Relaxed surfaces of Zn3Si13Ni8 (F-43m)

Miller indices refer to the conventional cell with roughly a = 10.9 Å. A slab's termination, or an adsorbate's site, needn't be the most stable one. Unless it was free, the lattice is the bulk crystal's, which may come from another functional.

A (111) slab (16 Ni, 26 Si and 6 Zn atoms), relaxed in r2SCAN with the first 24 atoms held:
48
Lattice="7.6393 0 0 -3.8197 6.6158 0 0 0 24.9065" pbc="T T F"
Zn 0 0 5.632
Si 3.82 0.026 5.884
Si 1.932 3.295 5.884
Si 5.707 3.295 5.884
Ni 0 2.182 6.562
Ni 3.82 2.205 6.58
Ni -1.93 5.525 6.562
Ni 1.93 5.525 6.562
Si 1.916 1.106 7.274
Si 5.723 1.106 7.274
Zn 0 4.411 7.282
Si 3.82 4.403 7.274
Si 0 2.199 8.868
Si 3.82 2.205 8.863
Si -1.915 5.516 8.868
Si 1.915 5.516 8.868
Ni 1.966 1.135 9.62
Ni 5.673 1.135 9.62
Ni 3.82 4.346 9.62
Ni 0 4.411 9.639
Zn 0 0 10.423
Si -1.902 3.312 10.429
Si 1.902 3.312 10.429
Si 0 6.607 10.429
Si 1.903 1.098 11.979
Si 5.737 1.098 11.979
Zn 0 4.411 11.983
Si 3.82 4.419 11.979
Ni 0 0 12.81
Ni 3.82 0.008 12.763
Ni 1.917 3.304 12.763
Ni 5.723 3.304 12.763
Si 0 2.217 13.522
Si -1.9 5.507 13.522
Si 1.9 5.507 13.522
Zn 3.82 2.205 13.623
Si 0 0 15.09
Si 3.82 0.015 15.157
Si 1.922 3.301 15.157
Si 5.717 3.301 15.157
Ni 0 2.135 15.8
Ni -1.971 5.549 15.8
Ni 1.971 5.549 15.8
Ni 3.82 2.205 16
Zn 0 4.411 16.509
Si 1.905 1.1 16.559
Si 5.735 1.1 16.559
Si 3.82 4.417 16.559

A (111) slab (16 Ni, 26 Si and 6 Zn atoms), relaxed in r2SCAN with the first 24 atoms held:
48
Lattice="7.6393 0 0 -3.8197 6.6158 0 0 0 24.9065" pbc="T T F"
Si 1.912 1.104 5.853
Si 5.728 1.104 5.853
Zn 0 4.411 5.878
Si 3.82 4.409 5.853
Ni 3.82 2.205 6.452
Ni 0 2.138 6.596
Ni -1.968 5.547 6.596
Ni 1.968 5.547 6.596
Si 0 0 7.302
Si 3.82 0.014 7.256
Si 1.922 3.301 7.256
Si 5.717 3.301 7.256
Si 0 2.214 8.872
Zn 3.82 2.205 8.865
Si -1.902 5.509 8.872
Si 1.902 5.509 8.872
Ni 0 0 9.576
Ni 3.82 0.004 9.644
Ni 1.913 3.306 9.644
Ni 5.726 3.306 9.644
Si 1.904 1.099 10.429
Si 5.735 1.099 10.429
Zn 0 4.411 10.425
Si 3.82 4.417 10.429
Zn 0 0 11.969
Si -1.9 3.314 11.986
Si 1.9 3.314 11.986
Si 0 6.605 11.986
Ni 1.968 1.136 12.779
Ni 5.672 1.136 12.779
Ni 3.82 4.344 12.779
Ni 0 4.411 12.761
Si 0 2.181 13.543
Si -1.931 5.525 13.543
Si 1.931 5.525 13.543
Si 3.82 2.205 13.551
Si 1.917 1.107 15.134
Si 5.723 1.107 15.134
Zn 0 4.411 15.118
Si 3.82 4.403 15.134
Ni 0 2.181 15.845
Ni 3.82 2.205 15.831
Ni -1.93 5.525 15.845
Ni 1.93 5.525 15.845
Si 3.82 0.024 16.524
Si 1.931 3.296 16.524
Si 5.709 3.296 16.524
Zn 0 0 16.783

A (111) slab with H2O added as an adsorbate (2 H, 16 Ni, 1 O, 26 Si and 6 Zn atoms), relaxed in r2SCAN with the first 24 atoms held:
51
Lattice="7.6393 0 0 -3.8197 6.6158 0 0 0 24.9065" pbc="T T F"
Zn 0 0 5.632
Si 3.82 0.026 5.884
Si 1.932 3.295 5.884
Si 5.707 3.295 5.884
Ni 0 2.182 6.562
Ni 3.82 2.205 6.58
Ni -1.93 5.525 6.562
Ni 1.93 5.525 6.562
Si 1.916 1.106 7.274
Si 5.723 1.106 7.274
Zn 0 4.411 7.282
Si 3.82 4.403 7.274
Si 0 2.199 8.868
Si 3.82 2.205 8.863
Si -1.915 5.516 8.868
Si 1.915 5.516 8.868
Ni 1.966 1.135 9.62
Ni 5.673 1.135 9.62
Ni 3.82 4.346 9.62
Ni 0 4.411 9.639
Zn 0 0 10.423
Si -1.902 3.312 10.429
Si 1.902 3.312 10.429
Si 0 6.607 10.429
Si 1.91 1.102 11.983
Si 5.732 1.1 11.98
Zn 0.003 4.411 11.985
Si 3.82 4.412 11.98
Ni 0.002 0 12.798
Ni 3.821 0.01 12.772
Ni 1.92 3.302 12.772
Ni 5.722 3.302 12.764
Si 0 2.213 13.503
Si -1.902 5.508 13.503
Si 1.906 5.51 13.504
Zn 3.823 2.207 13.626
Si 3.82 6.614 15.073
Si 3.823 0.005 15.173
Si -1.907 3.308 15.154
Si 1.917 3.307 15.172
Ni 0.005 2.127 15.781
Ni -1.973 5.554 15.782
Ni 1.978 5.551 15.783
Ni 3.825 2.207 16.012
Si 1.903 1.097 16.537
Si 5.744 1.096 16.539
Si 3.823 4.424 16.539
Zn 0.016 4.419 16.571
O -0.455 4.11 18.63
H -0.555 3.147 18.663
H -1.356 4.46 18.686

A (111) slab with H2O added as an adsorbate (2 H, 16 Ni, 1 O, 26 Si and 6 Zn atoms), relaxed in r2SCAN with the first 24 atoms held:
51
Lattice="7.6393 0 0 -3.8197 6.6158 0 0 0 24.9065" pbc="T T F"
Si 1.912 1.104 5.853
Si 5.728 1.104 5.853
Zn 0 4.411 5.878
Si 3.82 4.409 5.853
Ni 3.82 2.205 6.452
Ni 0 2.138 6.596
Ni -1.968 5.547 6.596
Ni 1.968 5.547 6.596
Si 0 0 7.302
Si 3.82 0.014 7.256
Si 1.922 3.301 7.256
Si 5.717 3.301 7.256
Si 0 2.214 8.872
Zn 3.82 2.205 8.865
Si -1.902 5.509 8.872
Si 1.902 5.509 8.872
Ni 0 0 9.576
Ni 3.82 0.004 9.644
Ni 1.913 3.306 9.644
Ni 5.726 3.306 9.644
Si 1.904 1.099 10.429
Si 5.735 1.099 10.429
Zn 0 4.411 10.425
Si 3.82 4.417 10.429
Zn 0 0.003 11.968
Si -1.901 3.313 11.985
Si 1.901 3.313 11.985
Si 0 6.608 11.988
Ni 1.966 1.137 12.789
Ni 5.674 1.137 12.789
Ni 3.82 4.348 12.782
Ni 0 4.412 12.755
Si 0 2.185 13.534
Si -1.929 5.524 13.53
Si 1.929 5.524 13.53
Si 3.82 2.209 13.55
Zn 0 4.399 15.104
Si 3.82 4.416 15.142
Si 1.909 1.102 15.156
Si 5.731 1.102 15.156
Ni 0 2.181 15.839
Ni 3.82 2.208 15.829
Ni -1.919 5.521 15.829
Ni 1.919 5.521 15.829
Si 3.82 0.017 16.509
Si 1.922 3.298 16.516
Si 5.717 3.298 16.516
Zn 0 0.021 16.801
H 3.051 5.253 18.739
H 4.588 5.253 18.739
O 3.82 5.844 18.782

A (111) slab with NH3 added as an adsorbate (3 H, 1 N, 16 Ni, 26 Si and 6 Zn atoms), relaxed in r2SCAN with the first 24 atoms held:
52
Lattice="7.6393 0 0 -3.8197 6.6158 0 0 0 24.9065" pbc="T T F"
Zn 0 0 5.632
Si 3.82 0.026 5.884
Si 1.932 3.295 5.884
Si 5.707 3.295 5.884
Ni 0 2.182 6.562
Ni 3.82 2.205 6.58
Ni -1.93 5.525 6.562
Ni 1.93 5.525 6.562
Si 1.916 1.106 7.274
Si 5.723 1.106 7.274
Zn 0 4.411 7.282
Si 3.82 4.403 7.274
Si 0 2.199 8.868
Si 3.82 2.205 8.863
Si -1.915 5.516 8.868
Si 1.915 5.516 8.868
Ni 1.966 1.135 9.62
Ni 5.673 1.135 9.62
Ni 3.82 4.346 9.62
Ni 0 4.411 9.639
Zn 0 0 10.423
Si -1.902 3.312 10.429
Si 1.902 3.312 10.429
Si 0 6.607 10.429
Si 1.91 1.102 11.98
Si 5.731 1.102 11.98
Zn 0.001 4.41 11.986
Si 3.82 4.411 11.98
Ni 0.001 0 12.796
Ni 3.82 0.011 12.773
Ni 1.921 3.302 12.773
Ni 5.72 3.302 12.773
Si 0.001 2.211 13.499
Si -1.904 5.51 13.499
Si 1.905 5.51 13.499
Zn 3.821 2.205 13.633
Si 0.001 0.001 15.069
Si -1.906 3.31 15.171
Si 1.909 3.31 15.172
Si 0.001 6.614 15.172
Ni 0.001 2.127 15.776
Ni -1.978 5.554 15.776
Ni 1.98 5.554 15.776
Ni 3.821 2.207 16.022
Si 1.898 1.096 16.534
Si 5.744 1.095 16.534
Si 3.82 4.428 16.534
Zn 0.003 4.413 16.575
N -0.017 4.396 18.65
H 0.78 3.88 19.005
H -0.867 3.952 18.978
H 0.018 5.342 19.011

A (111) slab with NH3 added as an adsorbate (3 H, 1 N, 16 Ni, 26 Si and 6 Zn atoms), relaxed in r2SCAN with the first 24 atoms held:
52
Lattice="7.6393 0 0 -3.8197 6.6158 0 0 0 24.9065" pbc="T T F"
Si 1.912 1.104 5.853
Si 5.728 1.104 5.853
Zn 0 4.411 5.878
Si 3.82 4.409 5.853
Ni 3.82 2.205 6.452
Ni 0 2.138 6.596
Ni -1.968 5.547 6.596
Ni 1.968 5.547 6.596
Si 0 0 7.302
Si 3.82 0.014 7.256
Si 1.922 3.301 7.256
Si 5.717 3.301 7.256
Si 0 2.214 8.872
Zn 3.82 2.205 8.865
Si -1.902 5.509 8.872
Si 1.902 5.509 8.872
Ni 0 0 9.576
Ni 3.82 0.004 9.644
Ni 1.913 3.306 9.644
Ni 5.726 3.306 9.644
Si 1.904 1.099 10.429
Si 5.735 1.099 10.429
Zn 0 4.411 10.425
Si 3.82 4.417 10.429
Zn 0.002 0.001 11.967
Si -1.901 3.313 11.985
Si 1.905 3.313 11.985
Si 0.001 6.609 11.986
Ni 0.002 4.412 12.749
Ni 1.967 1.136 12.792
Ni 5.676 1.136 12.79
Ni 3.822 4.348 12.79
Si 0.002 2.186 13.524
Si -1.926 5.525 13.524
Si 1.93 5.525 13.523
Si 3.822 2.207 13.554
Zn 0.002 4.41 15.092
Si 1.907 1.101 15.165
Si 5.738 1.1 15.161
Si 3.823 4.419 15.16
Ni 0.002 2.202 15.821
Ni 3.823 2.207 15.836
Ni -1.91 5.516 15.821
Ni 1.916 5.517 15.817
Si 3.823 0.013 16.512
Si 1.923 3.303 16.512
Si 5.722 3.303 16.512
Zn 0.007 0.006 16.749
N 3.739 6.49 18.821
H 3.696 5.51 19.081
H 6.719 0.335 19.155
H 0.729 0.298 19.259

A (111) slab with NH3 added as an adsorbate (3 H, 1 N, 16 Ni, 26 Si and 6 Zn atoms), relaxed in r2SCAN with the first 24 atoms held:
52
Lattice="7.6393 0 0 -3.8197 6.6158 0 0 0 24.9065" pbc="T T F"
Si 1.912 1.104 5.853
Si 5.728 1.104 5.853
Zn 0 4.411 5.878
Si 3.82 4.409 5.853
Ni 3.82 2.205 6.452
Ni 0 2.138 6.596
Ni -1.968 5.547 6.596
Ni 1.968 5.547 6.596
Si 0 0 7.302
Si 3.82 0.014 7.256
Si 1.922 3.301 7.256
Si 5.717 3.301 7.256
Si 0 2.214 8.872
Zn 3.82 2.205 8.865
Si -1.902 5.509 8.872
Si 1.902 5.509 8.872
Ni 0 0 9.576
Ni 3.82 0.004 9.644
Ni 1.913 3.306 9.644
Ni 5.726 3.306 9.644
Si 1.904 1.099 10.429
Si 5.735 1.099 10.429
Zn 0 4.411 10.425
Si 3.82 4.417 10.429
Si -1.897 3.314 11.984
Si 1.9 3.314 11.989
Zn -3.809 6.61 11.972
Si 0.001 6.602 11.984
Ni 1.969 1.13 12.788
Ni 5.678 1.133 12.753
Ni 3.825 4.345 12.788
Ni -0.002 4.412 12.784
Si -0.001 2.179 13.526
Si 3.827 2.201 13.508
Si 1.932 5.527 13.526
Si -1.929 5.524 13.568
Si 5.74 1.097 15.104
Zn -0.017 4.421 15.149
Si 1.914 1.082 15.152
Si 3.839 4.417 15.152
Ni -0.001 2.172 15.824
Ni 3.835 2.196 15.772
Ni 1.939 5.531 15.824
Ni -1.938 5.529 15.9
Si 1.92 3.302 16.421
Si 3.846 0.026 16.535
Si 5.72 3.272 16.535
Zn 7.611 0.016 16.784
N 2.136 3.177 18.36
H 2.185 2.194 18.624
H 3.012 3.627 18.624
H 1.357 3.627 18.834
